Relaxed structures: amorphous Sn61Zn25Ge14 oxide

A learned potential made each cell by melting and quenching, and DFT then relaxed it at 0 K.

A cell of the glass, with its volume free (Ge5O63Sn22Zn9), relaxed in r2SCAN+rVV10:
99
Lattice="10.698 0 0 0 10.698 0 0 0 10.698" pbc="T T T"
Sn 0.672 9.902 0.092
Zn 2.769 7.644 0.244
O 8.166 6.887 0.425
O 8.833 3.585 0.541
Zn 2.626 2.05 0.58
Ge 10.057 7.273 0.69
O 5.021 0.813 0.819
O 4.401 8.691 0.805
O 2.309 0.106 0.915
Sn 7.469 5.014 0.921
O 3.084 3.91 1.029
Zn 0.036 4.084 0.984
Ge 4.394 5.141 1.039
O 5.721 3.819 1.129
O 1.028 8.125 1.082
Sn 6.436 8.16 1.191
O 10.259 0.23 1.516
O 5.89 6.243 1.525
Zn 8.328 0.306 1.668
O 1.15 2.548 1.829
O 7.833 9.244 2.212
Sn 3.775 10.034 2.156
Sn 5.516 2.166 2.326
O 9.647 7.228 2.462
O 7.444 1.75 2.561
O 0.638 5.013 2.607
O 3.605 5.685 2.617
O 8.395 4.799 2.804
Sn 2.302 3.973 3.044
Sn 0.616 1.032 3.052
O 5.524 8.494 3.133
O 3.729 2.501 3.186
O 2.851 8.442 3.2
O 2.416 0.17 3.549
O 5.036 0.433 3.516
Sn 9.202 8.705 3.784
O 9.906 2.22 3.886
O 6.104 3.538 3.885
Sn 9.956 5.759 3.938
Sn 4.248 7.12 3.875
Sn 8.072 3.07 3.953
O 0.125 9.989 4.075
Zn 6.393 9.934 4.205
O 1.606 2.365 4.529
O 10.675 7.526 4.734
O 8.083 7.255 4.834
Sn 1.615 8.749 4.801
O 8.194 10.068 4.76
Sn 3.422 1.28 4.931
O 3.286 4.362 4.933
O 0.798 4.96 5.089
O 5.493 6.277 5.122
O 9.079 4.331 5.257
O 2.784 7.085 5.376
O 7.827 1.801 5.54
Sn 5.221 4.371 5.455
Sn 0.013 3.113 5.616
O 3.658 10.008 5.649
O 4.952 2.278 6.104
O 6.056 9.016 6.086
Sn 2.263 5.351 6.391
Ge 7.452 7.879 6.359
Zn 8.881 0.074 6.453
O 10.361 1.497 6.804
O 6.676 4.179 6.801
O 1.305 9.152 6.752
O 2.604 1.534 6.883
Ge 4.609 9.439 7.019
Sn 6.993 2.206 7.233
O 8.661 8.844 7.22
O 1.14 3.787 7.301
O 4.014 4.634 7.462
O 6.731 6.852 7.631
O 3.903 7.977 7.774
Sn 3.977 2.579 7.942
O 9.528 5.981 7.881
Ge 2.082 8.153 7.937
O 7.489 0.457 8.046
O 1.672 6.431 7.99
Sn 7.837 5.17 8.146
Sn 1.052 1.883 8.246
O 8.447 3.145 8.322
O 4.692 10.651 8.272
Zn 5.002 6.157 8.696
Zn 0.233 5.139 8.846
O 5.703 2.313 8.884
Zn 8.322 8.768 9.076
O 10.653 0.609 9.44
O 2.712 2.138 9.378
O 1.98 8.911 9.489
Sn 6.09 0.361 9.704
O 0.203 3.197 9.652
O 6.598 5.142 9.682
Sn 9.18 2.151 9.891
O 6.69 9.138 10.097
O 3.893 6.141 10.33
O 9.76 8.725 10.324
O 7.796 0.97 10.628
O 0.013 5.809 10.68

A cell of the glass, with its volume free (Ge5O63Sn22Zn9), relaxed in r2SCAN+rVV10:
99
Lattice="10.6478 0 0 0 10.6478 0 0 0 10.6478" pbc="T T T"
O 0.376 0.394 0.033
O 9.776 4.88 0.022
O 3.156 0.739 0.142
O 2.01 8.728 0.077
O 7.098 8.055 0.209
Sn 8.541 6.56 0.254
O 4.126 7.189 0.395
O 10.046 7.946 0.377
O 1.632 6.13 0.45
O 5.431 9.987 0.618
Ge 0.795 4.432 0.658
O 8.358 0.09 1.018
O 5.525 1.971 0.967
O 2.568 3.939 1.098
O 5.321 4.478 1.132
O 0.194 2.737 1.382
Sn 0.996 7.752 1.604
Sn 3.612 5.63 1.676
Sn 5.594 8.239 1.67
Sn 4.125 0.545 1.826
Ge 0.575 0.838 1.758
O 8.005 3.171 1.764
O 7.956 6.255 2.102
O 0.817 9.713 2.412
O 0.205 5.067 2.451
O 2.123 1.295 2.604
Sn 6.201 3.039 2.64
O 5.023 6.677 2.782
O 4.157 9.44 2.776
O 9.851 1.094 2.883
O 2.328 7.002 2.917
Sn 8.039 10.514 2.928
Sn 9.648 3.18 2.972
O 6.957 8.863 3.04
O 4.447 1.966 3.336
O 10.361 7.657 3.312
O 6.779 1.239 3.634
O 3.108 4.602 3.577
Sn 8.831 6.412 3.84
Sn 2.642 2.687 4.023
Sn 1.397 5.58 4.095
O 5.939 4.263 4.16
O 8.715 4.44 4.191
Zn 5.918 6.263 4.449
Sn 0.326 9.277 4.404
O 0.781 3.477 4.48
Zn 3.842 8.592 4.461
O 9.055 10.02 4.604
Zn 5.429 0.825 5.018
O 8.979 2.287 4.989
O 10.355 5.92 5.218
O 7.598 6.85 5.321
O 2.135 9.046 5.271
O 0.638 0.416 5.364
O 3.092 1.608 5.616
O 4.678 7.289 5.658
Ge 9.615 0.889 5.817
Zn 6.749 3.714 5.775
O 2.079 6.414 5.861
O 4.477 10.057 5.909
Sn 9.927 3.89 6.063
O 10.348 8.477 6.239
O 3.306 4.023 6.291
O 5.927 2.081 6.581
Sn 2.404 10.576 6.571
Sn 3.813 5.867 6.789
O 8.364 0.189 6.882
O 10.392 2.114 7.03
O 8.17 4.223 6.971
O 5.695 5.126 7.036
Sn 0.413 6.657 7.095
Zn 5.163 8.752 7.138
Sn 8.575 8.817 7.148
Sn 4.126 2.586 7.303
O 0.378 4.732 7.475
Sn 7.391 5.961 7.702
O 6.825 8.016 7.666
O 9.175 6.944 7.903
O 3.287 0.971 8.084
Zn 7.3 1.605 8.116
O 0.869 10.569 8.145
O 1.242 7.735 8.574
O 3.791 8.823 8.584
O 3.338 6.084 8.677
O 6.231 0.063 8.788
Sn 0.098 1.696 8.967
O 9.017 9.449 9.058
O 4.127 3.282 9.246
O 8.857 1.785 9.381
O 6.794 3.138 9.373
Zn 4.315 10.502 9.462
O 7.372 5.615 9.649
Ge 2.969 7.555 9.59
Sn 0.321 9.235 9.618
O 1.105 3.242 9.681
Sn 7.336 9.951 10.227
Zn 2.714 2.514 10.391
Ge 5.457 3.335 10.403
Zn 8.458 3.406 10.421

A cell of the glass, with its volume free (Ge5O63Sn22Zn9), relaxed in r2SCAN+rVV10:
99
Lattice="10.7327 0 0 0 10.7327 0 0 0 10.7327" pbc="T T T"
Sn 0.815 5.481 0.122
Ge 9.332 2.036 0.177
O 6.889 5.98 0.246
O 4.08 7.111 0.154
O 8.168 0.764 0.349
Sn 8.341 7.201 0.401
Ge 4.815 0.718 0.841
O 0.116 1.762 0.943
O 8.315 3.384 0.879
O 10.089 6.756 1.263
Sn 1.175 0.155 1.419
O 5.312 4.167 1.528
O 2.18 5.532 1.529
Zn 4.064 5.717 1.547
O 3.249 1.066 1.565
O 10.184 9.716 1.564
O 10.63 4.285 1.745
Sn 8.135 10.16 1.747
O 6.049 0.145 1.935
O 2.01 8.809 1.931
O 8.126 8.161 2.294
Sn 0.16 8.08 2.628
Sn 8.965 4.187 2.818
Zn 1.428 4.657 3.029
O 5.387 8.464 3.003
O 7.29 5.406 3.061
O 1.441 0.53 3.33
Zn 3.43 8.565 3.398
O 7.887 0.119 3.597
Sn 3.138 1.544 3.606
O 4.995 2.127 3.556
Sn 5.724 3.971 3.574
O 4.094 5.284 3.563
O 7.594 2.959 3.681
O 0.827 6.577 3.737
Sn 6.929 7.28 3.753
Sn 5.86 10.307 3.979
O 2.144 3.198 4.123
O 3.879 10.456 4.166
O 10.444 9.169 4.306
O 10.043 1.654 4.428
O 10.11 4.448 4.458
O 8.784 7.008 4.841
Zn 0.442 0.149 4.99
O 7.052 8.929 4.968
Sn 8.2 1.556 5.094
Zn 0.516 2.95 5.114
O 2.974 7.712 5.06
O 5.644 6.769 5.191
Sn 3.707 5.842 5.491
Sn 10.623 6.142 5.457
O 6.296 0.796 5.616
O 5.394 4.237 5.591
Sn 8.962 8.915 5.651
O 1.665 5.397 6.254
O 8.964 0.066 6.366
Zn 2.968 9.092 6.399
O 1.761 10.699 6.373
O 8.086 3.003 6.537
O 4.971 9.482 6.606
O 10.3 7.709 6.844
Sn 5.87 7.686 6.945
O 0.318 2.934 7.026
O 9.563 5.332 7.083
Ge 5.532 0.391 7.233
O 3.416 3.544 7.233
Sn 6.396 4.017 7.298
O 4.207 6.502 7.324
O 7.871 8.301 7.331
O 7.019 5.97 7.456
Ge 8.65 6.721 7.746
O 5.795 2.146 7.758
Sn 9.401 3.508 8.028
Sn 1.673 4.088 7.973
O 3.945 0.568 8.12
Zn 8.867 0.108 8.359
Sn 1.738 0.207 8.389
O 2.437 8.913 8.384
O 6.771 10.554 8.508
Zn 0.369 8.244 8.585
O 10.616 10.122 8.681
Sn 4.07 2.498 8.825
O 5.654 7.91 8.939
O 7.676 3.933 8.977
O 2.058 2.126 9.101
O 9.443 1.858 9.151
O 5.172 4.32 9.158
Zn 4.122 6.045 9.21
O 10.717 4.38 9.353
O 9.26 7.02 9.358
O 2.447 5.03 9.546
Ge 6.147 9.359 9.681
O 1.115 7.386 10.151
Sn 2.764 8.492 10.439
O 1.996 10.357 10.437
O 5.25 2.038 10.501
O 4.699 9.948 10.554
Sn 6.548 4.042 10.686
O 7.538 9.035 10.72

A cell of the glass, with its volume free (Ge5O63Sn22Zn9), relaxed in r2SCAN+rVV10:
99
Lattice="10.7869 0 0 0 10.7869 0 0 0 10.7869" pbc="T T T"
O 0.478 8.653 0.225
O 8.066 6.941 0.35
O 7.49 10.135 0.429
Sn 6.192 5.961 0.6
O 1.726 6.223 0.575
O 10.191 0.414 0.715
Zn 4.439 8.818 0.959
O 7.135 4.093 1.051
O 4.24 5.242 1.113
O 5.629 2.134 1.165
Sn 3.681 3.279 1.414
O 9.945 5.171 1.636
Zn 0.888 1.161 1.698
O 2.726 1.696 1.948
Sn 8.682 10.504 1.937
Ge 2.785 6.134 2.003
Ge 0.651 8.645 2.01
Sn 8.756 6.66 2.219
O 9.667 8.532 2.206
O 4.855 10.079 2.283
O 3.829 7.468 2.441
O 1.547 10.059 2.357
O 8.484 1.695 2.475
O 6.731 6.342 2.568
Sn 6.838 2.796 2.652
O 2.414 4.56 2.831
Zn 3.207 0.076 2.854
O 1.184 7.192 2.945
O 0.412 2.42 3.184
O 5.031 3.656 3.188
O 7.523 9.586 3.341
O 9.94 10.649 3.609
Zn 5.31 7.036 3.726
Sn 5.777 10.221 4.017
O 6.292 1.421 4.139
O 9.003 6.916 4.213
Sn 9.662 1.693 4.27
O 7.996 3.488 4.33
O 10.462 4.984 4.327
Sn 1.252 3.714 4.468
Zn 9.03 9.109 4.595
O 3.918 10.768 4.685
Ge 4.511 3.992 4.825
O 4.295 5.726 4.886
Sn 0.475 6.829 4.891
O 5.638 8.469 5.033
O 3.1 2.903 5.145
O 0.045 8.711 5.398
Sn 8.691 5.152 5.458
O 1.742 5.33 5.707
O 2.395 7.798 5.702
O 10.678 2.711 5.754
O 8.54 0.962 5.874
Sn 7.048 2.249 5.903
O 1.545 0.524 6.058
O 5.68 3.632 6.061
O 7.02 5.976 6.148
Sn 3.462 1.075 6.257
O 8.257 8.887 6.334
Sn 1.572 9.41 6.522
O 5.661 0.909 6.668
O 10.035 6.227 6.665
Sn 3.393 6.328 6.656
Sn 6.604 7.919 6.76
O 8.401 3.584 6.953
O 4.969 7.117 7.536
Zn 8.529 10.357 7.5
O 3.957 4.603 7.63
Zn 0.673 5.333 7.621
O 3.359 10.005 7.612
Sn 10.064 2.669 7.803
Zn 5.967 5.237 7.792
O 1.162 3.485 7.886
O 3.679 1.792 8.102
Zn 9.366 7.256 8.237
O 9.876 0.75 8.297
O 2.193 6.387 8.268
O 0.915 8.972 8.392
O 6.677 9.812 8.39
O 7.456 7.195 8.498
Sn 5.572 0.683 8.669
Sn 2.902 3.485 8.897
O 6.819 2.101 9.225
O 9.198 9.066 9.155
O 10.671 6.219 9.417
Ge 3.002 10.217 9.374
O 9.749 3.463 9.622
O 6.238 4.821 9.664
O 1.655 0.45 9.822
Sn 1.524 7.458 9.766
Sn 10.652 10.317 9.765
Sn 7.354 8.586 10.007
O 4.481 0.007 10.136
O 4.329 3.116 10.244
O 3.057 8.664 10.24
Ge 6.188 3.174 10.474
O 1.84 3.656 10.679
O 5.611 7.745 10.685
Sn 0.045 4.673 10.759

A cell of the glass, with its volume free (Ge5O63Sn22Zn9), relaxed in r2SCAN+rVV10:
99
Lattice="10.7186 0 0 0 10.7186 0 0 0 10.7186" pbc="T T T"
Ge 2.004 0.593 0.283
O 1.661 2.312 0.428
O 0.055 0.237 0.586
O 3.744 9.016 0.647
O 1.762 5.68 0.685
Zn 5.601 8.064 0.661
O 4.174 6.443 0.762
Sn 7.833 5.95 0.926
Zn 7.969 10.211 0.889
O 6.85 0.932 1.164
O 9.054 2.759 1.247
Sn 2.437 7.415 1.348
O 0.49 8.224 1.288
O 6.164 3.176 1.526
O 9.808 5.534 1.553
Sn 4.807 4.659 1.666
O 2.223 10.644 1.982
O 6.337 5.783 2.215
O 5.985 9.133 2.213
O 8.321 7.39 2.442
O 8.869 9.845 2.515
Sn 0.117 10.294 2.479
Sn 4.124 10.025 2.628
Ge 6.411 1.809 2.748
O 3.394 3.993 2.771
Sn 10.325 7.09 2.835
O 4.731 1.182 2.942
O 3.406 8.121 2.983
Zn 9.446 2.756 3.127
O 1.538 6.594 3.389
O 0.046 1.27 3.517
Sn 7.399 8.759 3.63
O 7.899 1.422 3.683
O 0.472 8.92 3.861
O 6.02 3.192 4
Zn 2.228 4.877 4.057
Zn 4.119 2.866 4.238
O 0.568 3.82 4.197
O 6.279 10.322 4.599
O 8.843 3.745 4.736
O 9.749 6.699 4.737
Sn 2.211 8.254 4.676
O 3.552 9.902 4.691
O 6.037 7.808 5.059
O 8.637 9.282 5.19
Sn 0.731 1.94 5.265
O 2.727 2.421 5.446
Ge 7.183 3.566 5.365
O 3.917 4.764 5.357
O 6.943 5.285 5.546
Sn 7.806 0.528 5.609
Sn 10.294 4.933 5.673
Sn 5.218 6.108 5.893
Sn 5.102 9.391 5.971
O 1.486 5.614 6.145
O 3.668 7.565 6.13
O 1.367 0.326 6.26
O 9.512 1.277 6.299
O 6.801 2.121 6.297
Sn 9.637 8.011 6.408
O 1.079 8.241 6.399
Zn 3.064 1.056 6.846
O 0.317 3.348 6.76
Zn 2.676 3.993 6.877
O 9.622 6.148 7.235
O 6.838 10.148 7.188
O 8.228 3.999 7.452
O 4.074 10.25 7.45
Sn 2.068 6.937 7.629
O 7.632 7.694 7.72
Sn 9.54 2.579 7.903
O 5.745 5.699 7.861
O 9.801 9.317 7.891
Zn 0.531 10.577 7.914
O 3.312 2.514 8.121
O 2.97 5.305 8.358
Sn 7.828 5.74 8.422
Ge 7.317 9.198 8.635
O 0.319 1.539 8.783
O 3.601 7.746 8.863
O 0.801 7.177 9.198
O 5.933 2.114 9.252
Sn 3.901 9.695 9.395
O 8.66 1.699 9.53
O 10.379 3.954 9.55
Sn 4.527 5.957 9.464
Ge 4.273 2.453 9.556
O 1.916 10.147 9.576
Zn 10.128 8.487 9.686
O 5.857 9.363 9.659
O 9.04 6.616 10.004
O 8.406 9.344 10.029
O 7.558 4.505 10.184
O 6.394 6.738 10.212
O 4.368 4.063 10.406
Sn 0.111 5.649 10.392
O 3.809 0.911 10.451
Sn 10.446 2.202 10.64
Sn 7.269 2.548 10.656

A cell of the glass, with its volume free (Ge5O63Sn22Zn9), relaxed in r2SCAN+rVV10:
99
Lattice="10.8926 0 0 0 10.8926 0 0 0 10.8926" pbc="T T T"
O 7.71 0.684 0.241
Sn 9.654 4.579 0.208
O 9.422 2.632 0.411
Zn 5.961 4.896 0.368
O 1.686 5.416 0.509
O 7.806 5.069 0.715
O 6.582 8.781 0.967
O 6.018 2.676 1.082
O 9.646 9.361 1.081
O 4.038 8.916 1.331
O 1.727 10.216 1.414
O 3.531 3.73 1.61
Sn 9.943 7.482 1.675
Sn 10.762 0.057 1.849
Zn 7.78 1.955 1.864
Ge 2.46 5.046 2.031
O 9.996 5.315 2.113
Sn 2.382 8.344 2.09
O 5.879 5.102 2.456
O 3.322 6.477 2.666
O 8.238 7.323 2.728
O 0.735 7.416 2.664
O 8.947 0.619 2.794
Sn 7.947 5.301 2.841
Zn 6.722 8.795 2.811
O 0.52 1.688 2.869
Sn 4.954 3.147 2.876
O 8.13 3.379 3.229
O 1.612 4.431 3.444
O 10.593 9.854 3.654
O 6.028 1.721 3.771
Zn 9.681 2.462 3.783
O 5.314 8.094 3.975
O 2.642 9.192 3.959
Sn 4.894 6.075 4.092
O 3.522 1.881 4.265
Sn 1.623 2.235 4.437
O 7.767 9.404 4.392
Ge 9.067 10.559 4.416
O 4.458 4.212 4.51
Sn 0.308 5.361 4.654
O 9.296 5.815 4.725
O 6.875 6.008 4.706
Zn 8.223 7.56 4.945
O 0.04 3.29 5.029
Sn 0.977 9.285 5.11
O 9.186 1.179 5.323
O 0.818 7.273 5.261
Sn 4.094 8.792 5.395
O 1.269 0.44 5.567
Sn 5.212 1.596 5.593
O 3.723 6.793 5.687
Zn 7.87 4.933 5.969
O 4.214 10.692 6.045
O 10.062 9.602 6.079
O 6.426 3.342 6.492
O 1.138 5.084 6.491
O 6.735 0.683 6.555
O 2.365 8.873 6.663
Sn 8.195 1.973 6.932
O 9.012 3.787 6.931
Sn 2.02 6.821 6.904
O 8.123 7.86 7.017
O 5.285 8.669 7.143
O 1.635 2.592 7.178
O 3.922 4.44 7.424
Sn 0.953 0.692 7.51
O 4.374 1.815 7.508
O 6.452 5.851 7.514
Zn 10.844 3.923 7.562
Ge 5.632 4.303 7.764
Ge 6.545 7.614 7.786
Sn 9.722 8.85 7.904
O 10.114 1.535 8.029
O 0.04 7.276 8.043
Ge 3.119 2.963 8.073
Sn 4.333 10.528 8.098
O 0.526 9.877 8.505
O 2.528 0.484 8.81
O 2.46 6.332 8.785
O 7.811 2.073 8.919
O 8.753 10.066 9.139
O 5.799 3.752 9.444
O 10.792 4.641 9.427
O 6.611 8.047 9.444
O 3.625 9.128 9.459
O 5.414 0.175 9.636
O 2.933 3.207 9.744
Sn 0.751 6.52 9.806
Sn 9.335 1.116 9.901
Zn 3.311 5.023 10.093
Sn 6.24 1.842 10.16
Sn 1.765 9.987 10.207
O 0.165 0.507 10.739
O 4.703 6.208 10.66
O 9.84 6.716 10.717
Sn 5.027 8.183 10.72
Zn 7.934 9.545 10.837
O 1.391 8.123 10.877
